Relaxed structures: monolayer PdSe2 on ZrSiTe

The learned potential PET-MAD placed the sheet on the contact. DFT then relaxed the sheet and the contact's outer planes.

The sheet on a slab of the contact (Pd4Se8Si10Te10Zr10), relaxed in r2SCAN+rVV10:
42
Lattice="5.6416 5.8466 0 -5.6416 5.8466 0 0 0 25.9653" pbc="T T F"
Te -1.128 2.339 7.035
Te 3.385 4.677 7.035
Te 0 5.847 7.035
Te -3.385 7.016 7.035
Te 1.128 9.354 7.035
Zr 0 0 8.437
Zr 1.128 3.508 8.437
Zr -2.257 4.677 8.437
Zr 2.257 7.016 8.437
Zr -1.128 8.185 8.437
Si 0.564 1.754 10.57
Si -2.821 2.925 10.569
Si 2.821 2.923 10.589
Si -0.565 4.092 10.588
Si -3.949 5.263 10.589
Si 1.691 5.261 10.568
Si -1.694 6.431 10.568
Si 3.949 6.432 10.589
Si 0.563 7.601 10.588
Si -0.564 9.94 10.568
Zr -1.128 2.344 12.719
Zr 3.385 4.678 12.717
Zr -0.007 5.838 12.717
Zr -3.386 7.016 12.719
Zr 1.131 9.361 12.716
Te -0.006 0.011 14.125
Te 1.138 3.503 14.128
Te -2.26 4.677 14.146
Te 2.241 7.015 14.091
Te -1.121 8.186 14.106
Se -0.545 4.208 17.402
Se -2.164 7.137 17.36
Se -0.509 10.086 17.42
Se 3.528 7.158 17.462
Pd 2.898 3.533 18.115
Pd 0.073 6.452 18.099
Pd 0.092 0.618 18.205
Pd -2.753 3.538 18.186
Se 0.7 2.853 18.934
Se 2.268 5.743 18.909
Se 0.673 8.661 18.924
Se -3.331 5.772 18.951
